Relaxed surfaces of CaO4Sc3 (R-3m)

Miller indices refer to the conventional cell with roughly a = 3.2 Å, c = 31.2 Å. A slab's termination, or an adsorbate's site, needn't be the most stable one. Unless it was free, the lattice is the bulk crystal's, which may come from another functional.

A (0001) slab (2 Ca, 8 O and 6 Sc atoms), relaxed in r2SCAN:
16
Lattice="3.1863 0 0 0 5.5189 0 0 0 25.5158" pbc="T T F"
Ca 0 5.292 7.521
O 1.593 0.802 9.043
O 0 3.745 9.196
Sc 0 1.859 10.08
Sc 1.593 4.571 10.292
O 1.593 2.697 11.425
O 0 0.066 11.46
Sc 1.593 0.92 12.758
Sc 0 3.679 12.758
O 0 1.774 14.056
O 1.593 4.662 14.091
Sc 1.593 2.787 15.223
Sc 0 5.499 15.436
O 0 3.613 16.32
O 1.593 1.037 16.473
Ca 0 2.066 17.994

A (0001) slab (1 Ca, 4 O and 3 Sc atoms), relaxed in r2SCAN with the first 4 atoms held:
8
Lattice="3.1863 0 0 -1.5932 2.7595 0 0 0 24.2395" pbc="T T F"
Sc 0 1.84 10.03
O 0 0 11.293
Ca 1.593 0.92 12.758
O 0 1.84 14.223
Sc 0 0 7.538
O 1.593 0.92 8.898
Sc 0 0 15.649
O 1.593 0.92 16.396

A (01-18) slab (5 Ca, 20 O and 15 Sc atoms), relaxed in r2SCAN:
40
Lattice="3.1863 0 0 0 12.8183 0 0 0 24.2335" pbc="T T F"
Ca 1.593 4.901 7.239
O 0 0.046 7.496
O 0 3.108 7.53
Sc 1.593 1.541 7.647
O 0 6.602 7.645
O 0 9.738 7.569
Sc 1.593 8.183 7.752
Sc 1.593 11.312 7.762
Sc 0 0.016 9.772
O 1.593 1.621 9.779
Ca 0 3.361 9.801
Sc 0 6.612 9.814
Sc 0 9.672 9.821
O 1.593 5.067 9.898
O 1.593 8.118 9.929
O 1.593 11.258 9.942
Ca 1.593 1.73 12.117
O 0 6.555 12.1
Sc 1.593 8.139 12.117
O 0 9.723 12.134
Sc 1.593 11.259 12.078
O 0 12.802 12.072
O 0 3.476 12.162
Sc 1.593 5.018 12.155
O 1.593 5.02 14.291
O 1.593 8.159 14.304
O 1.593 11.211 14.336
Ca 0 0.098 14.433
Sc 0 6.605 14.412
Sc 0 9.666 14.419
O 1.593 1.838 14.454
Sc 0 3.443 14.462
Sc 1.593 4.966 16.471
Sc 1.593 8.094 16.481
Sc 1.593 1.918 16.586
O 0 9.675 16.589
O 0 0.351 16.704
O 0 3.413 16.738
O 0 6.54 16.665
Ca 1.593 11.376 16.995

A (0 1 -1 11) slab (12 Ca, 48 O and 36 Sc atoms), relaxed in r2SCAN:
96
Lattice="6.3727 0 0 1.5932 14.5786 0 0 0 26.9399" pbc="T T F"
Ca 6.38 0.71 6.759
O 1.502 1.971 7.94
O 4.871 1.963 7.937
Sc 3.186 3.193 8.069
Sc 6.373 3.453 8.173
O 1.635 4.811 8.426
O 4.733 4.809 8.416
Sc 3.187 6.345 8.646
Sc 6.366 6.408 8.69
O 1.635 7.91 8.703
O 4.732 7.91 8.696
Sc 6.371 9.333 9.04
Sc 3.184 9.392 9.023
O 4.764 10.905 9.122
Ca 3.17 12.719 9.075
Ca 6.39 12.686 9.066
O 1.605 10.886 9.169
O 4.787 14.338 9.841
O 1.586 14.37 9.854
Sc 1.602 1.32 10.003
Sc 4.768 1.296 9.972
O 3.204 2.853 10.172
O 6.353 2.866 10.256
Sc 1.62 4.387 10.612
Sc 4.751 4.416 10.605
O 3.176 6.01 10.75
O 6.381 5.915 10.797
Sc 1.544 7.508 10.942
Sc 4.824 7.504 10.941
O 3.186 9.083 11.113
O 6.37 9.118 11.17
Ca 1.589 10.821 11.445
Ca 4.782 10.828 11.424
O 3.185 12.488 11.768
O 6.374 12.49 11.77
Sc 1.592 13.993 11.963
Sc 4.78 13.998 11.957
O 1.59 0.91 12.227
O 4.783 0.929 12.222
Sc 3.171 2.504 12.438
Sc 6.39 2.491 12.477
O 4.803 4.033 12.827
O 1.568 4.055 12.837
Sc 3.188 5.581 12.898
Sc 6.369 5.611 12.921
O 1.588 7.128 13.173
O 4.783 7.125 13.183
Ca 3.189 8.823 13.451
Ca 6.37 8.843 13.489
O 1.598 10.539 13.767
O 4.776 10.542 13.757
Sc 3.19 12.056 14.019
Sc 6.371 12.085 14.042
O 1.618 13.611 14.103
O 4.756 13.633 14.113
Sc 1.576 0.597 14.463
Sc 4.795 0.584 14.502
O 3.183 2.159 14.718
O 6.376 2.178 14.713
Sc 1.594 3.673 14.976
Sc 4.779 3.668 14.983
O 3.185 5.177 15.17
O 6.374 5.178 15.172
Ca 1.597 6.845 15.495
Ca 4.777 6.839 15.516
O 3.189 8.548 15.77
O 6.373 8.584 15.827
Sc 1.642 10.159 15.998
Sc 4.735 10.162 15.999
O 3.178 11.751 16.142
O 6.383 11.656 16.19
Sc 1.566 13.28 16.328
Sc 4.808 13.25 16.335
O 1.613 0.221 16.683
O 4.761 0.235 16.768
Sc 6.364 1.768 16.937
Sc 3.198 1.791 16.968
O 1.601 3.297 17.086
O 4.772 3.328 17.099
O 1.581 6.78 17.771
O 4.795 6.761 17.818
Ca 6.389 4.948 17.865
Ca 3.169 4.981 17.874
Sc 3.188 8.334 17.9
Sc 6.375 8.274 17.917
O 1.552 9.757 18.237
O 4.827 9.756 18.244
Sc 3.193 11.258 18.25
Sc 6.372 11.321 18.294
O 1.551 12.855 18.514
O 4.826 12.858 18.524
Sc 3.186 14.214 18.767
Sc 6.373 14.473 18.871
O 3.094 1.124 19.003
O 6.464 1.117 19
Ca 1.586 2.378 20.181

A (01-15) slab (10 Ca, 40 O and 30 Sc atoms), relaxed in r2SCAN:
80
Lattice="3.1863 0 0 0 22.9184 0 0 0 27.6573" pbc="T T F"
Sc 0 14.189 7.683
O 1.593 12.665 7.766
O 0 1.076 8.071
Sc 1.593 22.798 8.174
Sc 0 11.314 8.297
Ca 0 8.062 8.423
Ca 1.593 19.56 8.479
O 1.593 9.775 8.643
O 0 21.268 8.607
O 1.593 6.407 9.063
O 0 17.89 9.051
Sc 1.593 16.403 9.262
Sc 0 4.927 9.47
O 1.593 3.456 9.69
O 0 14.892 9.793
Sc 0 1.945 9.954
Sc 1.593 13.271 9.987
O 1.593 0.285 10.306
O 0 11.702 10.471
Sc 1.593 10.214 10.73
Sc 0 21.66 10.724
O 1.593 20.168 10.967
O 0 8.765 11.077
Ca 1.593 7.088 11.278
Ca 0 18.492 11.264
O 0 5.349 11.537
O 1.593 16.741 11.543
Sc 1.593 3.784 11.91
Sc 0 15.248 11.92
O 0 2.267 12.149
O 1.593 13.751 12.221
Sc 1.593 0.744 12.542
Sc 0 12.233 12.634
O 1.593 10.658 12.899
O 0 22.125 12.856
Sc 1.593 20.623 13.203
Sc 0 9.152 13.338
O 1.593 7.619 13.556
O 0 19.081 13.562
Ca 0 5.922 13.829
Ca 1.593 17.381 13.829
O 1.593 4.224 14.101
O 0 15.681 14.095
Sc 0 2.691 14.32
Sc 1.593 14.139 14.454
O 1.593 1.185 14.759
O 0 12.636 14.801
Sc 0 22.529 15.023
Sc 1.593 11.099 15.115
O 1.593 21.011 15.436
O 0 9.577 15.508
Sc 1.593 8.06 15.748
Sc 0 19.513 15.737
O 0 6.494 16.12
O 1.593 18.021 16.114
Ca 1.593 4.755 16.38
Ca 0 16.27 16.393
O 0 3.078 16.58
O 1.593 14.594 16.69
Sc 1.593 1.629 16.927
Sc 0 13.102 16.934
O 0 0.142 17.186
O 1.593 11.558 17.352
Sc 0 9.899 17.703
Sc 1.593 21.49 17.67
O 0 19.869 17.864
O 1.593 8.387 17.968
Sc 0 6.917 18.187
Sc 1.593 18.359 18.395
O 1.593 5.436 18.594
O 0 16.872 18.606
O 1.593 2.068 19.014
O 0 13.494 19.05
Ca 0 3.782 19.234
Ca 1.593 15.201 19.178
Sc 0 0.53 19.36
Sc 1.593 11.964 19.483
O 0 10.767 19.587
O 1.593 22.096 19.891
Sc 0 20.573 19.974
